Relaxed point defects in BaZn2As2 (Pnma)

Each is one defect in a periodic cell, named by the atoms that it adds and removes. Nearby atoms may have rearranged, and its site needn't be the most stable one. Unless it was free, the lattice is the bulk crystal's, which may come from another functional.

One interstitial Zn atom (As24Ba12Zn25, charge +1, atomic moments summing to 0.5 μB), loosely relaxed in r2SCAN:
61
Lattice="-10.0329 0 0 0 0 -10.8733 0 -12.7386 0" pbc="T T T"
As -6.522 -11.677 -10.454
As -6.526 -3.166 -10.46
Zn -9.108 -11.602 -10.357
As -6.527 -7.422 -10.417
Zn -9.108 -3.27 -10.356
Zn -9.049 -7.435 -10.327
Zn -5.495 -9.52 -9.538
Zn -5.5 -5.326 -9.54
Zn -7.643 -1.057 -9.537
Zn -5.23 -1.05 -9.462
As -9.823 -9.545 -9.115
As -9.823 -5.335 -9.111
As -9.992 -1.076 -9.126
Ba -2.545 -7.449 -8.971
Ba -2.536 -11.651 -8.949
Ba -2.539 -3.237 -8.947
Ba -7.569 -7.438 -7.294
Ba -7.502 -11.626 -7.23
Ba -7.504 -3.234 -7.231
As -4.789 -9.543 -7.142
As -4.791 -5.307 -7.143
As -4.653 -1.059 -7.086
Zn -0.469 -9.533 -6.671
Zn -0.469 -5.313 -6.668
Zn -0.47 -1.049 -6.635
Zn -4.025 -7.42 -5.968
As -1.475 -11.653 -5.852
Zn -3.986 -11.639 -5.945
As -1.506 -7.424 -5.859
Zn -3.984 -3.212 -5.941
As -1.472 -3.191 -5.852
As -8.526 -1.06 -5.016
As -8.532 -9.532 -4.949
Zn -6.001 -9.526 -4.852
As -8.53 -5.329 -4.949
Zn -6.001 -5.343 -4.853
Zn -5.976 -1.067 -4.92
Zn -9.547 -11.666 -4.153
Zn -9.547 -3.194 -4.153
Zn -9.577 -7.433 -4.127
As -5.236 -11.675 -3.705
As -5.209 -7.432 -3.671
As -5.236 -3.192 -3.703
Ba -2.485 -1.05 -3.571
Ba -2.474 -9.55 -3.527
Ba -2.471 -5.299 -3.528
Ba -7.459 -1.045 -2.035
Ba -7.491 -9.528 -1.884
Ba -7.494 -5.305 -1.883
As -0.242 -11.661 -1.733
As -0.267 -7.417 -1.701
As -0.243 -3.175 -1.734
Zn -4.523 -11.705 -1.307
Zn -4.539 -7.437 -1.252
Zn -4.521 -3.164 -1.308
Zn -1.014 -1.054 -0.591
Zn -1.032 -9.545 -0.523
Zn -1.032 -5.298 -0.518
As -3.578 -9.582 -0.408
As -3.578 -5.295 -0.409
As -3.527 -1.068 -0.431

As in place of one Ba atom (As25Ba11Zn24, charge +1), relaxed in r2SCAN:
60
Lattice="-10.0329 0 0 0 0 -10.8733 0 -12.7386 0" pbc="T T T"
As -6.566 -7.382 -10.468
As -6.564 -3.191 -10.466
Zn -9.096 -7.436 -10.33
Zn -9.09 -3.191 -10.33
As -6.563 -11.665 -10.235
Zn -9.044 -11.691 -10.043
Zn -5.464 -9.442 -9.72
Zn -5.439 -1.147 -9.72
Zn -5.529 -5.286 -9.62
As -9.865 -9.539 -9.145
As -9.833 -5.317 -9.133
As -9.861 -1.111 -9.125
Ba -2.499 -11.693 -8.977
Ba -2.554 -7.433 -8.999
Ba -2.559 -3.209 -8.991
As -6.511 -11.737 -7.747
Ba -7.632 -7.525 -7.331
Ba -7.618 -3.092 -7.33
As -4.939 -9.753 -7.221
As -4.89 -5.318 -7.191
As -4.85 -0.93 -7.208
Zn -0.412 -9.615 -6.717
Zn -0.547 -5.301 -6.723
Zn -0.44 -1.012 -6.71
As -1.497 -11.676 -5.852
As -1.552 -7.468 -5.922
Zn -4.024 -7.289 -5.884
Zn -4.047 -3.31 -5.888
As -1.567 -3.153 -5.905
Zn -3.945 -11.681 -5.847
As -8.554 -9.582 -4.996
As -8.637 -5.306 -5.018
As -8.548 -1.027 -5.015
Zn -6.068 -9.598 -4.882
Zn -6.088 -5.315 -4.897
Zn -6.049 -1.039 -4.875
Zn -9.537 -7.474 -4.158
Zn -9.528 -3.143 -4.161
Zn -9.542 -11.682 -4.143
As -5.27 -11.682 -3.65
As -5.286 -7.431 -3.731
As -5.288 -3.194 -3.718
Ba -2.429 -9.534 -3.54
Ba -2.409 -5.3 -3.51
Ba -2.422 -1.075 -3.534
Ba -7.566 -9.552 -1.86
Ba -7.551 -5.273 -1.916
Ba -7.558 -1.024 -1.866
As -0.202 -11.655 -1.683
As -0.258 -7.403 -1.747
As -0.251 -3.155 -1.744
Zn -4.335 -11.689 -1.352
Zn -4.561 -7.421 -1.317
Zn -4.557 -3.218 -1.314
As -3.531 -9.544 -0.461
Zn -0.995 -9.537 -0.523
Zn -1.004 -5.284 -0.519
As -3.523 -1.093 -0.461
Zn -0.987 -1.038 -0.509
As -3.542 -5.318 -0.443

As in place of one Ba atom (As25Ba11Zn24, charge -1), loosely relaxed in r2SCAN:
60
Lattice="-10.0329 0 0 0 0 -10.8733 0 -12.7386 0" pbc="T T T"
As -6.488 -11.649 -10.36
As -6.508 -7.393 -10.428
As -6.488 -3.071 -10.377
Zn -9.048 -7.42 -10.328
Zn -9.023 -3.175 -10.324
Zn -8.966 -11.558 -10.155
Zn -5.52 -5.261 -9.575
Zn -5.555 -9.537 -9.512
As -9.897 -9.508 -9.17
As -9.812 -5.312 -9.133
As -9.895 -1.09 -9.094
Zn -6.036 -0.945 -9.065
Ba -2.637 -11.661 -8.974
Ba -2.556 -7.451 -8.972
Ba -2.613 -3.183 -8.963
As -8.088 -0.112 -7.681
Ba -7.559 -7.566 -7.319
Ba -7.546 -3.308 -7.305
As -4.769 -9.53 -7.15
As -4.783 -5.322 -7.153
As -4.574 -1.102 -7.099
Zn -0.4 -9.611 -6.722
Zn -0.469 -5.343 -6.691
Zn -0.689 -1.027 -6.683
Zn -4.092 -11.641 -5.959
Zn -3.983 -7.443 -5.982
As -1.461 -7.452 -5.87
Zn -4.023 -3.241 -5.92
As -1.479 -3.222 -5.852
As -1.548 -11.641 -5.85
As -8.427 -0.965 -5.148
Zn -6.046 -9.652 -4.958
As -8.521 -9.561 -5.01
As -8.494 -5.338 -4.967
Zn -5.909 -1.026 -4.955
Zn -5.974 -5.349 -4.855
Zn -9.537 -11.645 -4.229
Zn -9.488 -3.169 -4.242
Zn -9.525 -7.47 -4.138
As -5.206 -7.46 -3.706
As -5.23 -11.676 -3.638
As -5.233 -3.186 -3.646
Ba -2.528 -1.033 -3.602
Ba -2.47 -9.56 -3.536
Ba -2.448 -5.325 -3.525
Ba -7.454 -9.527 -1.883
Ba -7.456 -5.265 -1.859
Ba -7.422 -0.971 -1.907
As -0.123 -11.609 -1.761
As -0.147 -3.124 -1.776
As -0.235 -7.386 -1.727
Zn -4.529 -7.42 -1.289
Zn -4.504 -11.715 -1.236
Zn -4.477 -3.132 -1.233
Zn -0.972 -0.961 -0.758
Zn -1.039 -9.531 -0.537
Zn -0.987 -5.266 -0.527
As -3.564 -9.547 -0.428
As -3.52 -5.296 -0.415
As -3.404 -1.051 -0.432

As in place of one Ba atom (As25Ba11Zn24, charge -3), loosely relaxed in r2SCAN:
60
Lattice="-10.0329 0 0 0 0 -10.8733 0 -12.7386 0" pbc="T T T"
As -6.502 -7.406 -10.465
As -6.513 -3.104 -10.45
As -6.507 -11.609 -10.341
Zn -9.021 -7.429 -10.336
Zn -9.056 -3.159 -10.342
Zn -5.452 -9.537 -9.572
Zn -5.562 -5.264 -9.591
Zn -5.509 -0.951 -9.475
As -9.901 -9.49 -9.166
As -9.967 -1.106 -9.217
Zn -8.697 -11.646 -9.057
As -9.778 -5.298 -9.148
Ba -2.547 -11.656 -9.044
Ba -2.553 -7.428 -8.963
Ba -2.554 -3.182 -8.977
Ba -7.503 -2.979 -7.356
Ba -7.519 -7.529 -7.307
As -4.768 -9.531 -7.174
As -4.802 -5.325 -7.196
As -7.507 -12.397 -7.062
As -4.536 -1.194 -7.146
Zn -0.574 -1.048 -6.783
Zn -0.461 -9.538 -6.719
Zn -0.438 -5.313 -6.717
Zn -4.052 -11.709 -6.03
Zn -3.968 -3.284 -5.958
As -1.558 -11.664 -5.946
Zn -4.086 -7.453 -5.93
As -1.529 -7.391 -5.867
As -1.456 -3.222 -5.862
Zn -6.561 -10.578 -5.715
As -8.528 -0.87 -5.054
As -8.641 -9.478 -5.024
As -8.459 -5.241 -5.046
Zn -5.939 -5.302 -4.878
Zn -5.928 -1.049 -4.895
Zn -9.691 -11.566 -4.202
Zn -9.539 -7.343 -4.168
Zn -9.551 -3.179 -4.233
As -5.256 -11.688 -3.718
As -5.246 -7.38 -3.678
As -5.219 -3.175 -3.697
Ba -2.548 -9.551 -3.611
Ba -2.49 -1.015 -3.602
Ba -2.477 -5.313 -3.516
Ba -7.421 -9.546 -2.022
Ba -7.453 -5.259 -1.913
As -0.239 -11.629 -1.826
As -0.202 -7.381 -1.751
As -0.2 -3.117 -1.796
Ba -7.529 -0.887 -1.834
Zn -4.574 -11.652 -1.262
Zn -4.498 -7.354 -1.319
Zn -4.535 -3.154 -1.291
Zn -0.958 -9.589 -0.583
Zn -1.017 -0.96 -0.606
As -3.508 -9.506 -0.485
Zn -0.951 -5.273 -0.538
As -3.543 -1.046 -0.468
As -3.492 -5.259 -0.392

As in place of one Ba atom (As25Ba11Zn24, charge -5), loosely relaxed in r2SCAN:
60
Lattice="-10.0329 0 0 0 0 -10.8733 0 -12.7386 0" pbc="T T T"
As -6.372 -11.551 -10.542
As -6.517 -7.381 -10.469
Zn -9.04 -7.405 -10.345
Zn -9.062 -3.205 -10.292
As -6.518 -3.046 -10.32
Zn -5.439 -9.509 -9.613
Zn -5.577 -5.229 -9.561
Zn -8.652 -11.495 -9.455
As -9.948 -1.058 -9.351
As -9.95 -9.439 -9.206
Ba -2.59 -11.695 -9.101
As -9.798 -5.327 -9.077
Ba -2.572 -7.425 -8.95
Ba -2.533 -3.078 -8.962
Zn -6.08 -0.733 -9.013
As -7.631 -12.218 -7.416
Ba -7.521 -7.549 -7.322
Ba -7.684 -3.034 -7.262
As -4.735 -9.536 -7.22
As -4.843 -5.343 -7.167
As -4.624 -1.243 -7.035
Zn -9.82 -0.362 -6.822
Zn -0.478 -9.52 -6.739
Zn -0.491 -5.352 -6.648
Zn -4.036 -11.741 -6.055
As -1.547 -11.602 -6
Zn -6.575 -10.682 -5.864
Zn -4.088 -7.466 -5.935
Zn -3.902 -3.349 -5.922
As -1.415 -3.259 -5.855
As -1.536 -7.427 -5.835
As -8.627 -9.566 -5.07
As -8.447 -5.353 -5.007
Zn -5.936 -5.307 -4.829
Zn -6.057 -1.089 -4.849
As -8.571 -1.209 -4.715
Zn -9.622 -11.691 -4.219
Zn -9.494 -7.426 -4.159
Zn -9.575 -3.317 -4.089
As -5.236 -11.695 -3.804
As -5.215 -7.403 -3.664
Ba -2.432 -1.054 -3.721
Ba -2.529 -9.576 -3.625
As -5.194 -3.199 -3.647
Ba -2.454 -5.327 -3.482
Ba -7.373 -9.527 -2.081
As -0.241 -11.615 -1.859
Ba -7.439 -5.22 -1.871
As -0.205 -7.385 -1.757
As -0.237 -3.24 -1.702
Ba -7.599 -0.964 -1.686
Zn -4.545 -11.669 -1.378
Zn -4.475 -7.351 -1.302
Zn -4.539 -3.115 -1.226
Zn -1.037 -0.994 -0.705
Zn -0.972 -9.556 -0.626
As -3.485 -1.023 -0.568
As -3.49 -9.505 -0.524
Zn -0.988 -5.289 -0.468
As -3.521 -5.258 -0.336

As in place of one Ba atom (As25Ba11Zn24, charge -2, atomic moments summing to 0.5 μB), loosely relaxed in r2SCAN:
60
Lattice="-10.0329 0 0 0 0 -10.8733 0 -12.7386 0" pbc="T T T"
As -6.493 -7.407 -10.461
As -6.455 -11.615 -10.364
As -6.511 -3.114 -10.448
Zn -9.009 -7.462 -10.336
Zn -9.053 -3.168 -10.346
Zn -5.448 -9.53 -9.571
Zn -5.555 -5.27 -9.592
Zn -5.458 -0.978 -9.576
Zn -8.623 -11.733 -9.186
As -9.784 -5.311 -9.157
As -9.949 -1.111 -9.196
As -9.841 -9.554 -9.147
Ba -2.544 -11.648 -9.049
Ba -2.538 -7.432 -8.975
Ba -2.58 -3.176 -8.991
Ba -7.549 -3.055 -7.357
Ba -7.527 -7.526 -7.306
As -4.769 -9.502 -7.173
As -4.816 -5.297 -7.192
As -4.707 -1.064 -7.146
As -7.37 -12.455 -6.999
Zn -0.58 -1.06 -6.769
Zn -0.464 -9.536 -6.725
Zn -0.481 -5.298 -6.726
As -1.551 -11.67 -5.953
Zn -4.023 -11.639 -6.008
Zn -4.052 -3.22 -5.97
Zn -4.082 -7.432 -5.927
As -1.528 -7.389 -5.873
As -1.52 -3.195 -5.868
Zn -6.535 -10.523 -5.674
As -8.496 -5.256 -5.051
As -8.524 -0.887 -5.06
As -8.648 -9.494 -5.026
Zn -5.967 -5.316 -4.88
Zn -5.954 -1.063 -4.764
Zn -9.689 -11.572 -4.205
Zn -9.55 -7.354 -4.162
Zn -9.555 -3.192 -4.232
As -5.247 -11.678 -3.714
As -5.257 -7.386 -3.685
As -5.243 -3.191 -3.686
Ba -2.525 -9.534 -3.594
Ba -2.499 -1.002 -3.584
Ba -2.498 -5.31 -3.527
Ba -7.415 -9.543 -2.023
Ba -7.469 -5.265 -1.914
As -0.231 -11.631 -1.827
As -0.197 -3.106 -1.801
Ba -7.548 -0.883 -1.8
As -0.202 -7.382 -1.742
Zn -4.533 -11.642 -1.288
Zn -4.506 -7.356 -1.326
Zn -4.535 -3.152 -1.288
Zn -0.933 -9.595 -0.568
Zn -0.994 -0.952 -0.603
As -3.493 -9.502 -0.475
Zn -0.957 -5.27 -0.547
As -3.516 -1.041 -0.481
As -3.495 -5.258 -0.405

As in place of one Ba atom (As25Ba11Zn24, charge -4, atomic moments summing to 0.5 μB), loosely relaxed in r2SCAN:
60
Lattice="-10.0329 0 0 0 0 -10.8733 0 -12.7386 0" pbc="T T T"
As -6.51 -7.376 -10.462
As -6.426 -11.57 -10.435
Zn -9.03 -7.423 -10.34
Zn -9.044 -3.203 -10.322
As -6.512 -3.045 -10.338
Zn -5.456 -9.497 -9.584
Zn -5.558 -5.228 -9.564
Zn -8.716 -11.573 -9.392
As -9.972 -1.087 -9.36
As -9.933 -9.466 -9.182
Ba -2.61 -11.719 -9.078
As -9.793 -5.324 -9.107
Ba -2.576 -7.419 -8.959
Ba -2.546 -3.084 -8.972
Zn -6.004 -0.815 -9.034
As -7.621 -12.33 -7.331
Ba -7.523 -7.544 -7.301
Ba -7.633 -3.088 -7.257
As -4.763 -9.539 -7.197
As -4.826 -5.344 -7.166
As -4.564 -1.223 -7.051
Zn -10.021 -0.515 -6.9
Zn -0.471 -9.512 -6.725
Zn -0.474 -5.325 -6.667
Zn -4.044 -11.719 -6.04
As -1.547 -11.603 -5.979
Zn -4.091 -7.469 -5.917
As -1.532 -7.403 -5.85
Zn -3.909 -3.343 -5.922
As -1.405 -3.219 -5.872
Zn -6.589 -10.674 -5.833
As -8.623 -9.541 -5.054
As -8.454 -5.327 -4.997
Zn -5.98 -1.088 -4.881
Zn -5.937 -5.315 -4.834
As -8.521 -1.092 -4.84
Zn -9.64 -11.64 -4.221
Zn -9.507 -7.404 -4.156
Zn -9.548 -3.249 -4.156
As -5.26 -11.696 -3.774
As -5.222 -7.391 -3.653
As -5.199 -3.2 -3.651
Ba -2.463 -1.019 -3.706
Ba -2.544 -9.567 -3.616
Ba -2.452 -5.312 -3.491
Ba -7.39 -9.532 -2.068
As -0.216 -11.613 -1.854
Ba -7.446 -5.239 -1.881
Ba -7.54 -0.926 -1.754
As -0.206 -7.391 -1.75
As -0.201 -3.19 -1.746
Zn -4.547 -11.677 -1.34
Zn -4.473 -7.346 -1.299
Zn -4.534 -3.128 -1.233
Zn -1.047 -0.972 -0.73
Zn -0.975 -9.573 -0.602
As -3.501 -1.03 -0.554
As -3.511 -9.513 -0.495
Zn -0.969 -5.276 -0.499
As -3.503 -5.256 -0.352

Ba in place of one As atom (As23Ba13Zn24, charge +1, atomic moments summing to 1 μB), loosely relaxed in r2SCAN:
60
Lattice="-10.0329 0 0 0 0 -10.8733 0 -12.7386 0" pbc="T T T"
As -6.491 -11.671 -10.656
Zn -9.023 -11.683 -10.374
As -6.525 -7.345 -10.427
As -6.525 -3.26 -10.435
Zn -9.089 -7.359 -10.276
Zn -9.095 -3.291 -10.28
Zn -5.511 -9.526 -9.719
Zn -5.51 -1.082 -9.734
Zn -5.441 -5.3 -9.558
As -9.755 -9.57 -9.131
As -9.847 -5.326 -9.094
As -9.748 -1.082 -9.132
Ba -2.502 -7.428 -8.972
Ba -2.506 -3.219 -8.971
Ba -2.542 -11.693 -8.918
Ba -7.444 -11.683 -7.444
As -4.699 -9.541 -7.369
Ba -7.542 -3.199 -7.358
As -4.693 -1.096 -7.4
Ba -7.542 -7.424 -7.346
As -4.747 -5.309 -7.148
Zn -0.463 -9.593 -6.684
Zn -0.477 -5.303 -6.667
Zn -0.45 -1.021 -6.684
Zn -3.995 -7.439 -6.021
Zn -3.988 -3.171 -6.018
As -1.562 -11.681 -5.863
As -1.459 -7.453 -5.879
As -1.454 -3.158 -5.88
Zn -4.246 -11.684 -5.768
Zn -5.726 -1.178 -5.179
Zn -5.746 -9.422 -5.142
As -8.385 -9.582 -4.978
As -8.506 -5.307 -5.011
As -8.375 -1.041 -4.974
Zn -5.98 -5.287 -4.905
Zn -9.626 -11.686 -4.27
Zn -9.534 -7.443 -4.202
Zn -9.539 -3.178 -4.197
As -5.22 -7.415 -3.711
As -5.218 -3.156 -3.71
Ba -2.474 -5.302 -3.563
Ba -2.458 -9.54 -3.536
Ba -2.444 -1.071 -3.531
Ba -6.413 -11.688 -3.275
Ba -7.485 -5.301 -1.938
As -0.226 -11.665 -1.772
Ba -7.768 -9.213 -1.696
As -0.291 -7.371 -1.742
As -0.302 -3.223 -1.742
Ba -7.803 -1.393 -1.661
Zn -4.527 -7.435 -1.291
Zn -4.528 -3.2 -1.292
Zn -4.112 -11.687 -1.175
Zn -0.979 -9.548 -0.501
Zn -1.039 -5.306 -0.511
Zn -0.983 -1.059 -0.491
As -3.451 -9.497 -0.401
As -3.539 -5.318 -0.434
As -3.45 -1.137 -0.409

Ba in place of one As atom (As23Ba13Zn24, charge +3), loosely relaxed in r2SCAN:
60
Lattice="-10.0329 0 0 0 0 -10.8733 0 -12.7386 0" pbc="T T T"
As -6.575 -11.67 -10.567
As -6.525 -7.356 -10.411
As -6.524 -3.251 -10.43
Zn -9.111 -11.698 -10.35
Zn -9.106 -7.337 -10.308
Zn -9.092 -3.291 -10.296
Zn -5.534 -1.093 -9.698
Zn -5.542 -9.521 -9.642
Zn -5.437 -5.297 -9.567
As -9.781 -9.559 -9.169
As -9.775 -1.094 -9.153
As -9.868 -5.319 -9.122
Ba -2.516 -7.43 -9.001
Ba -2.509 -3.21 -9.011
Ba -2.459 -11.703 -8.862
Ba -7.485 -11.687 -7.409
Ba -7.628 -7.379 -7.39
Ba -7.567 -3.209 -7.369
As -4.667 -1.094 -7.374
As -4.679 -9.585 -7.276
As -4.736 -5.322 -7.163
Zn -0.442 -9.588 -6.723
Zn -0.435 -5.292 -6.687
Zn -0.416 -1.031 -6.699
Zn -3.934 -7.406 -6.024
Zn -3.939 -3.215 -6.04
As -1.478 -11.684 -5.852
As -1.398 -7.446 -5.902
As -1.397 -3.163 -5.901
Zn -4.163 -11.767 -5.786
Zn -5.92 -9.199 -5.236
Zn -5.77 -1.284 -5.22
As -8.382 -9.575 -4.951
As -8.482 -5.299 -5.003
Zn -5.986 -5.307 -4.949
As -8.319 -1.034 -4.949
Zn -9.572 -11.705 -4.233
Zn -9.509 -7.404 -4.181
Zn -9.495 -3.187 -4.181
As -5.169 -7.441 -3.717
As -5.171 -3.173 -3.739
Ba -2.37 -9.512 -3.588
Ba -2.437 -5.304 -3.577
Ba -2.372 -1.119 -3.583
Ba -6.278 -11.649 -3.29
Ba -7.486 -5.305 -1.927
As -0.223 -11.663 -1.78
Ba -7.804 -9.232 -1.657
As -0.305 -7.374 -1.742
As -0.293 -3.209 -1.742
Ba -7.798 -1.363 -1.659
Zn -4.592 -7.421 -1.283
Zn -4.585 -3.223 -1.306
Zn -4.336 -11.697 -0.726
Zn -1.019 -9.569 -0.535
As -3.509 -9.523 -0.479
As -3.555 -5.32 -0.46
Zn -1.057 -5.295 -0.535
As -3.491 -1.12 -0.504
Zn -1.002 -1.039 -0.536

Ba in place of one As atom (As23Ba13Zn24, charge +5), relaxed in r2SCAN:
60
Lattice="-10.0329 0 0 0 0 -10.8733 0 -12.7386 0" pbc="T T T"
As -6.558 -7.321 -10.521
As -6.558 -3.269 -10.53
Zn -9.043 -7.392 -10.367
Zn -9.038 -3.223 -10.362
Zn -9.375 -11.673 -10.322
Ba -6.053 -11.689 -9.784
Zn -5.426 -5.296 -9.591
Zn -5.155 -8.79 -9.388
Zn -5.139 -1.834 -9.385
As -9.683 -9.564 -9.146
As -9.747 -5.309 -9.145
As -9.667 -1.052 -9.143
Ba -2.313 -7.333 -9.01
Ba -2.305 -3.309 -9.022
Ba -2.385 -11.701 -8.91
Ba -7.603 -7.414 -7.315
Ba -7.605 -3.212 -7.308
As -4.91 -9.617 -7.17
As -4.809 -5.296 -7.197
As -4.909 -0.964 -7.18
Ba -7.881 -11.682 -6.95
Zn -0.48 -9.516 -6.682
Zn -0.438 -5.304 -6.714
Zn -0.476 -1.094 -6.687
Zn -3.976 -11.658 -5.999
Zn -4.029 -7.393 -6.036
Zn -4.03 -3.194 -6.043
As -1.508 -7.411 -5.921
As -1.505 -3.189 -5.921
As -1.467 -11.672 -5.848
As -8.579 -5.314 -4.989
As -8.607 -9.504 -4.899
Zn -6.028 -5.324 -4.933
As -8.605 -1.111 -4.904
Zn -6.05 -1.128 -4.851
Zn -6.057 -9.504 -4.843
Zn -9.606 -11.677 -4.089
Zn -9.624 -7.378 -4.137
Zn -9.621 -3.238 -4.14
As -5.24 -3.204 -3.752
As -5.254 -11.685 -3.73
As -5.237 -7.426 -3.746
Ba -2.461 -9.447 -3.597
Ba -2.51 -5.299 -3.57
Ba -2.452 -1.154 -3.599
Ba -7.514 -5.299 -1.974
Ba -7.574 -1.165 -1.954
Ba -7.567 -9.428 -1.941
As -0.244 -11.677 -1.703
As -0.283 -7.441 -1.705
As -0.276 -3.184 -1.703
Zn -4.108 -11.691 -1.59
Zn -4.546 -7.39 -1.338
Zn -4.544 -3.231 -1.349
Zn -1.002 -5.316 -0.58
Zn -1.042 -9.548 -0.548
As -3.525 -5.314 -0.451
Zn -1.022 -1.08 -0.545
As -3.642 -9.591 -0.388
As -3.621 -1.053 -0.387

Ba in place of one As atom (As23Ba13Zn24, charge -1), loosely relaxed in r2SCAN:
60
Lattice="-10.0329 0 0 0 0 -10.8733 0 -12.7386 0" pbc="T T T"
As -6.526 -11.669 -10.645
As -6.569 -3.279 -10.453
As -6.56 -7.348 -10.444
Zn -9.013 -11.667 -10.325
Zn -9.103 -7.376 -10.262
Zn -9.114 -3.296 -10.266
Zn -5.514 -9.523 -9.756
Zn -5.542 -1.095 -9.771
Zn -5.489 -5.312 -9.563
As -9.778 -9.562 -9.09
As -9.85 -5.335 -9.08
As -9.775 -1.086 -9.108
Ba -2.537 -3.228 -8.96
Ba -2.644 -11.688 -8.923
Ba -2.53 -7.428 -8.947
Ba -7.392 -11.676 -7.415
As -4.758 -9.51 -7.393
As -4.744 -1.143 -7.446
Ba -7.517 -7.459 -7.321
Ba -7.523 -3.177 -7.343
As -4.775 -5.312 -7.154
Zn -0.482 -5.301 -6.662
Zn -0.478 -1.01 -6.663
Zn -0.48 -9.594 -6.648
Zn -4.046 -7.456 -6.023
Zn -4.03 -3.16 -6.024
As -1.496 -7.433 -5.867
As -1.487 -3.167 -5.873
As -1.613 -11.676 -5.847
Zn -4.271 -11.654 -5.564
Zn -5.635 -1.089 -5.134
As -8.417 -9.595 -4.955
Zn -5.652 -9.51 -5.036
As -8.514 -5.307 -5.018
As -8.405 -1.032 -4.959
Zn -5.971 -5.277 -4.882
Zn -9.665 -11.688 -4.238
Zn -9.554 -7.448 -4.207
Zn -9.557 -3.171 -4.204
As -5.254 -7.381 -3.697
As -5.253 -3.154 -3.699
Ba -2.467 -9.491 -3.514
Ba -2.52 -5.292 -3.55
Ba -2.452 -1.098 -3.508
Ba -6.409 -11.708 -3.195
Ba -7.486 -5.291 -1.956
As -0.256 -11.669 -1.728
Ba -7.773 -9.221 -1.727
As -0.294 -7.368 -1.735
As -0.321 -3.244 -1.738
Ba -7.847 -1.388 -1.652
Zn -3.822 -11.659 -1.552
Zn -4.513 -7.444 -1.284
Zn -4.523 -3.181 -1.282
Zn -0.994 -9.532 -0.47
Zn -1.053 -5.316 -0.491
Zn -1.021 -1.085 -0.461
As -3.446 -9.474 -0.361
As -3.557 -5.313 -0.413
As -3.472 -1.138 -0.375

Ba in place of one As atom (As23Ba13Zn24, charge +2, atomic moments summing to 0.5 μB), loosely relaxed in r2SCAN:
60
Lattice="-10.0329 0 0 0 0 -10.8733 0 -12.7386 0" pbc="T T T"
As -6.578 -11.676 -10.577
Zn -9.111 -11.707 -10.355
As -6.542 -7.332 -10.433
As -6.524 -3.251 -10.432
Zn -9.105 -7.329 -10.284
Zn -9.085 -3.287 -10.291
Zn -5.551 -9.504 -9.71
Zn -5.529 -1.101 -9.682
Zn -5.439 -5.294 -9.563
As -9.784 -9.56 -9.166
As -9.864 -5.31 -9.108
As -9.776 -1.095 -9.144
Ba -2.502 -7.444 -9.017
Ba -2.515 -3.215 -8.988
Ba -2.477 -11.702 -8.857
Ba -7.454 -11.675 -7.413
As -4.668 -9.537 -7.401
Ba -7.547 -7.408 -7.356
Ba -7.531 -3.199 -7.349
As -4.687 -1.065 -7.349
As -4.739 -5.302 -7.158
Zn -0.415 -9.586 -6.69
Zn -0.445 -5.298 -6.677
Zn -0.416 -1.026 -6.685
Zn -3.964 -7.422 -6.05
Zn -3.964 -3.178 -6.025
As -1.428 -7.448 -5.909
As -1.424 -3.159 -5.895
Zn -4.207 -11.678 -5.76
As -1.51 -11.679 -5.85
Zn -5.717 -9.409 -5.198
Zn -5.723 -1.231 -5.11
As -8.353 -9.567 -4.964
As -8.492 -5.299 -5.013
As -8.338 -1.025 -4.959
Zn -5.975 -5.339 -4.915
Zn -9.588 -11.675 -4.262
Zn -9.524 -7.417 -4.203
Zn -9.514 -3.17 -4.199
As -5.203 -7.455 -3.732
As -5.19 -3.224 -3.72
Ba -2.399 -9.498 -3.6
Ba -2.462 -5.31 -3.579
Ba -2.396 -1.111 -3.578
Ba -6.338 -11.616 -3.258
Ba -7.494 -5.289 -1.942
As -0.223 -11.669 -1.789
Ba -7.83 -9.224 -1.668
As -0.321 -7.369 -1.745
As -0.29 -3.206 -1.748
Ba -7.772 -1.384 -1.692
Zn -4.589 -7.425 -1.308
Zn -4.559 -3.232 -1.302
Zn -4.338 -11.718 -0.744
Zn -1.02 -9.581 -0.543
As -3.51 -9.54 -0.513
Zn -1.051 -5.285 -0.529
As -3.478 -1.132 -0.481
Zn -0.988 -1.042 -0.534
As -3.548 -5.332 -0.447

Ba in place of one As atom (As23Ba13Zn24, charge +4, atomic moments summing to 0.4 μB), relaxed in r2SCAN:
60
Lattice="-10.0329 0 0 0 0 -10.8733 0 -12.7386 0" pbc="T T T"
Zn -9.137 -11.674 -10.46
As -6.578 -7.312 -10.524
As -6.577 -3.283 -10.53
Zn -9.059 -7.399 -10.346
Zn -9.053 -3.218 -10.343
Ba -5.904 -11.68 -9.771
Zn -5.435 -5.3 -9.588
Zn -5.165 -8.76 -9.385
Zn -5.159 -1.855 -9.376
As -9.708 -9.564 -9.164
As -9.697 -1.058 -9.162
As -9.757 -5.31 -9.134
Ba -2.307 -7.339 -8.998
Ba -2.305 -3.302 -9.008
Ba -2.274 -11.699 -8.945
Ba -7.618 -7.412 -7.315
Ba -7.618 -3.212 -7.31
As -4.911 -9.598 -7.165
As -4.821 -5.3 -7.191
As -4.904 -0.99 -7.165
Ba -7.912 -11.683 -7.007
Zn -0.487 -9.509 -6.703
Zn -0.456 -5.306 -6.706
Zn -0.482 -1.103 -6.704
Zn -3.969 -11.657 -6.029
Zn -4.039 -7.394 -6.028
Zn -4.035 -3.197 -6.038
As -1.466 -11.674 -5.877
As -1.515 -7.411 -5.908
As -1.51 -3.195 -5.908
As -8.584 -5.313 -4.991
As -8.604 -9.522 -4.907
Zn -6.033 -5.324 -4.922
As -8.603 -1.095 -4.907
Zn -6.066 -9.507 -4.829
Zn -6.062 -1.125 -4.831
Zn -9.624 -11.678 -4.079
Zn -9.615 -7.391 -4.137
Zn -9.615 -3.225 -4.137
As -5.231 -11.684 -3.735
As -5.241 -7.427 -3.735
As -5.243 -3.206 -3.741
Ba -2.452 -9.458 -3.606
Ba -2.515 -5.299 -3.561
Ba -2.448 -1.145 -3.611
Ba -7.525 -5.298 -1.976
Ba -7.597 -9.49 -1.898
Ba -7.603 -1.102 -1.901
As -0.43 -11.675 -1.738
As -0.276 -7.435 -1.708
As -0.273 -3.183 -1.705
Zn -4.041 -11.69 -1.598
Zn -4.554 -7.391 -1.331
Zn -4.553 -3.23 -1.338
Zn -0.999 -5.313 -0.572
Zn -1.045 -9.531 -0.531
Zn -1.033 -1.088 -0.529
As -3.639 -9.574 -0.377
As -3.524 -5.314 -0.439
As -3.626 -1.068 -0.375
